Relaxed structures: Cmcm ZrTe5(010) on Pm-3m MgAu(111)

2 cells of ZrTe5(010) on 6 of MgAu(111), with [100] along [1-21]; the film is strained by +0.9% and −0.8% in the plane and +0.1% along its normal. The learned potential PET-MAD placed the film on the substrate, for up to three pairs of terminations. DFT then relaxed up to 6 Å on each side of the interface, with the rest of the substrate held and the rest of the film rigid, and the same atoms of each slab alone.

The interface (42 Au, 42 Mg, 40 Te and 8 Zr atoms), relaxed in r2SCAN+rVV10:
132
Lattice="0 7.969 0 -13.8026 0 0 0 0 40.32" pbc="T T F"
Au -11.501 1.326 7.109
Au -6.9 1.326 7.109
Au -2.299 1.326 7.109
Au -9.2 5.311 7.109
Au -4.6 5.311 7.109
Au 0.001 5.311 7.109
Mg -9.201 -0.001 7.725
Mg -4.6 -0.001 7.725
Mg 0.001 -0.001 7.725
Mg -11.501 3.984 7.725
Mg -6.9 3.984 7.725
Mg -2.299 3.984 7.725
Au -9.201 2.657 8.581
Au -4.6 2.657 8.581
Au 0.001 2.657 8.581
Au -11.502 6.641 8.581
Au -6.901 6.641 8.581
Au -2.3 6.641 8.581
Mg -11.502 1.328 9.713
Mg -6.901 1.328 9.713
Mg -2.3 1.328 9.713
Mg -9.201 5.313 9.713
Mg -4.601 5.313 9.713
Mg 0 5.313 9.713
Au -9.202 -0.001 10.589
Au -4.601 -0.001 10.589
Au 0 -0.001 10.589
Au -11.502 3.984 10.589
Au -6.901 3.984 10.589
Au -2.3 3.984 10.589
Mg -9.201 2.656 11.487
Mg -4.6 2.656 11.487
Mg 0.001 2.656 11.487
Mg -11.501 6.641 11.487
Mg -6.9 6.641 11.487
Mg -2.3 6.641 11.487
Au -11.502 1.328 12.461
Au -6.901 1.328 12.461
Au -2.3 1.328 12.461
Au -9.202 5.313 12.461
Au -4.601 5.313 12.461
Au 0 5.313 12.461
Mg -9.202 0 13.4
Mg -4.601 0 13.4
Mg 0 0 13.4
Mg -11.502 3.985 13.4
Mg -6.901 3.985 13.4
Mg -2.3 3.985 13.4
Au -2.294 6.62 14.311
Au -4.616 2.633 14.351
Au -13.775 2.677 14.37
Au -9.201 2.661 14.4
Au -11.511 6.64 14.383
Au -6.92 6.67 14.374
Mg -2.298 1.298 15.184
Mg -4.62 5.295 15.197
Mg -11.515 1.33 15.277
Mg -6.911 1.349 15.303
Mg -9.174 5.325 15.266
Mg -0.003 5.34 15.287
Au -11.444 4.023 16.205
Au -2.307 3.962 16.212
Au -9.257 0.015 16.261
Au -4.633 7.958 16.276
Au -13.782 0.038 16.371
Au -6.925 4.008 16.374
Mg -2.259 6.633 17.114
Mg -4.65 2.629 17.202
Mg -13.716 2.74 17.198
Mg -11.504 6.67 17.248
Mg -6.969 6.695 17.232
Mg -9.242 2.671 17.25
Au -2.214 1.373 17.808
Au -4.653 5.305 17.828
Au -7.027 1.317 18.083
Au -11.504 1.357 18.111
Au -13.712 5.319 18.072
Au -9.256 5.352 18.078
Mg -2.368 4.076 18.892
Mg -4.297 7.946 18.97
Mg -13.678 0.068 19.221
Mg -11.485 3.994 19.158
Mg -7.175 4.012 19.207
Mg -9.28 7.959 19.201
Te -5.31 2.143 20.502
Te -1.95 6.344 20.494
Te -1.842 1.955 20.62
Te -5.404 5.869 20.563
Te -10.584 0.093 21.937
Te -10.521 4.073 21.961
Zr -3.583 4.08 22.115
Zr -3.696 0.13 22.177
Te -8.045 2.098 22.675
Te -13.043 6.072 22.695
Te -8.048 6.074 22.717
Te -13.034 2.076 22.767
Te -6.219 0.094 23.801
Te -6.092 4.055 23.8
Te -1.085 4.101 23.802
Te -1.179 0.097 23.853
Zr -10.525 2.083 24.25
Zr -10.542 6.073 24.243
Te -3.651 6.069 24.336
Te -3.65 2.12 24.355
Te -11.913 0.094 25.9
Te -9.155 0.093 25.908
Te -11.913 4.078 25.9
Te -9.155 4.077 25.908
Te -5.011 0.091 27.99
Te -2.254 0.094 27.99
Te -5.011 4.075 27.99
Te -2.254 4.078 27.99
Te -10.573 2.091 29.361
Te -10.573 6.076 29.361
Zr -3.635 2.084 29.693
Zr -3.635 6.069 29.693
Te -13.087 0.104 30.037
Te -7.977 0.1 30.02
Te -13.087 4.088 30.037
Te -7.977 4.084 30.02
Te -6.213 2.094 31.206
Te -1.055 2.092 31.212
Te -6.213 6.078 31.206
Te -1.055 6.077 31.212
Zr -10.533 0.101 31.585
Zr -10.533 4.085 31.585
Te -3.671 0.089 31.918
Te -3.671 4.074 31.918
Te -11.909 2.094 33.289
Te -9.153 2.092 33.291
Te -11.909 6.078 33.289
Te -9.153 6.076 33.291

The strained slab of Cmcm ZrTe5(010) alone (40 Te and 8 Zr atoms), relaxed in r2SCAN+rVV10:
48
Lattice="0 7.969 0 -13.8026 0 0 0 0 25.92" pbc="T T F"
Te -5.003 2.098 6.601
Te -2.258 2.098 6.618
Te -5.003 6.083 6.601
Te -2.259 6.082 6.618
Te -10.532 0.102 7.98
Te -10.533 4.087 7.98
Zr -3.642 0.106 8.313
Zr -3.642 4.09 8.313
Te -13.111 2.096 8.693
Te -7.993 2.098 8.661
Te -13.111 6.08 8.692
Te -7.993 6.082 8.662
Te -6.216 0.107 9.836
Te -6.215 4.091 9.838
Te -1.092 0.104 9.868
Te -1.092 4.09 9.868
Zr -10.541 2.093 10.214
Zr -10.541 6.077 10.214
Te -3.627 2.098 10.539
Te -3.628 6.082 10.539
Te -11.914 0.1 11.909
Te -9.157 0.099 11.918
Te -11.914 4.085 11.909
Te -9.157 4.084 11.918
Te -5.013 0.097 14
Te -2.256 0.1 14
Te -5.013 4.082 14
Te -2.256 4.085 14
Te -10.575 2.098 15.371
Te -10.575 6.082 15.371
Zr -3.636 2.091 15.702
Zr -3.636 6.075 15.702
Te -13.088 0.11 16.047
Te -7.978 0.106 16.03
Te -13.088 4.094 16.047
Te -7.978 4.091 16.03
Te -6.214 2.1 17.215
Te -1.057 2.099 17.222
Te -6.214 6.085 17.215
Te -1.057 6.083 17.222
Zr -10.534 0.107 17.595
Zr -10.534 4.091 17.595
Te -3.672 0.096 17.928
Te -3.672 4.08 17.928
Te -11.911 2.1 19.299
Te -9.155 2.098 19.3
Te -11.911 6.085 19.299
Te -9.155 6.082 19.3

The interface (42 Au, 42 Mg, 40 Te and 8 Zr atoms), relaxed in r2SCAN+rVV10:
132
Lattice="0 7.969 0 -13.8026 0 0 0 0 40.32" pbc="T T F"
Mg -9.202 2.656 7.048
Mg -4.601 2.656 7.048
Mg -0.001 2.656 7.048
Mg -11.503 6.64 7.048
Mg -6.902 6.64 7.048
Mg -2.301 6.64 7.048
Au -11.5 1.327 7.91
Au -6.899 1.327 7.91
Au -2.298 1.327 7.91
Au -13.801 5.312 7.91
Au -9.2 5.312 7.91
Au -4.599 5.312 7.91
Mg -9.202 0 8.798
Mg -4.601 0 8.798
Mg -0.001 0 8.798
Mg -11.503 3.984 8.798
Mg -6.902 3.984 8.798
Mg -2.301 3.984 8.798
Au -9.203 2.655 9.839
Au -4.602 2.655 9.839
Au -0.002 2.655 9.839
Au -11.504 6.639 9.839
Au -6.903 6.639 9.839
Au -2.302 6.639 9.839
Mg -11.501 1.327 10.72
Mg -6.9 1.327 10.72
Mg -2.299 1.327 10.72
Mg -9.201 5.312 10.72
Mg -4.6 5.312 10.72
Mg 0.001 5.312 10.72
Au -11.503 3.983 11.652
Au -6.902 3.983 11.652
Au -2.302 3.983 11.652
Au -9.203 7.968 11.652
Au -4.602 7.968 11.652
Au -0.001 7.968 11.652
Mg -9.202 2.656 12.613
Mg -4.601 2.656 12.613
Mg 0 2.656 12.613
Mg -11.502 6.641 12.613
Mg -6.901 6.641 12.613
Mg -2.3 6.641 12.613
Au -11.502 1.328 13.552
Au -6.901 1.328 13.552
Au -2.3 1.328 13.552
Au -9.202 5.313 13.552
Au -4.601 5.313 13.552
Au 0 5.313 13.552
Mg -13.789 0.029 14.508
Mg -6.918 4.009 14.496
Mg -2.292 3.968 14.479
Mg -4.614 7.953 14.483
Mg -9.209 0.019 14.578
Mg -11.502 4.005 14.58
Au -4.627 2.658 15.365
Au -2.28 6.641 15.358
Au -13.794 2.695 15.501
Au -9.193 2.711 15.465
Au -11.519 6.695 15.469
Au -6.922 6.67 15.493
Mg -2.31 1.277 16.308
Mg -4.602 5.265 16.305
Mg -6.931 1.33 16.376
Mg -11.468 1.388 16.443
Mg -13.784 5.326 16.384
Mg -9.25 5.367 16.45
Au -2.291 3.911 17.237
Au -4.631 7.893 17.246
Au -13.786 0.039 17.311
Au -6.929 4.007 17.279
Au -9.2 0.043 17.555
Au -11.528 4.026 17.562
Mg -4.564 2.525 18.12
Mg -2.348 6.512 18.11
Mg -13.79 2.626 18.4
Mg -9.197 2.747 18.401
Mg -6.947 6.587 18.38
Mg -11.522 6.732 18.402
Au -4.57 5.119 18.95
Au -2.348 1.129 18.952
Au -7.017 1.326 19.029
Au -13.713 5.333 19.041
Au -11.459 1.378 19.116
Au -9.274 5.357 19.129
Te -1.766 3.254 20.655
Te -5.229 7.233 20.652
Te -5.324 3.052 20.754
Te -1.676 7.025 20.77
Te -10.445 1.202 22.012
Te -10.402 5.188 22.011
Zr -3.446 1.168 22.09
Zr -3.56 5.148 22.099
Te -12.926 3.187 22.823
Te -7.946 3.168 22.823
Te -12.877 7.155 22.847
Te -7.898 7.174 22.799
Te -6.079 5.165 23.849
Te -6.009 1.179 23.865
Te -0.945 1.181 23.87
Te -1.009 5.162 23.889
Te -3.5 3.169 24.348
Te -3.536 7.159 24.346
Zr -10.421 3.183 24.356
Zr -10.39 7.166 24.356
Te -11.785 1.19 26.001
Te -9.028 1.189 26.01
Te -11.785 5.175 26.001
Te -9.028 5.174 26.01
Te -4.884 1.187 28.092
Te -2.127 1.19 28.092
Te -4.884 5.172 28.092
Te -2.127 5.175 28.092
Te -10.446 3.188 29.463
Te -10.446 7.172 29.463
Zr -3.507 3.181 29.794
Zr -3.507 7.165 29.794
Te -12.96 1.2 30.139
Te -7.849 1.196 30.122
Te -12.96 5.185 30.139
Te -7.849 5.181 30.122
Te -6.085 3.19 31.307
Te -0.928 3.189 31.314
Te -6.085 7.175 31.307
Te -0.928 7.173 31.314
Zr -10.405 1.197 31.687
Zr -10.405 5.182 31.687
Te -3.543 1.186 32.02
Te -3.543 5.17 32.02
Te -11.782 3.19 33.391
Te -9.026 3.188 33.392
Te -11.782 7.175 33.391
Te -9.026 7.173 33.392
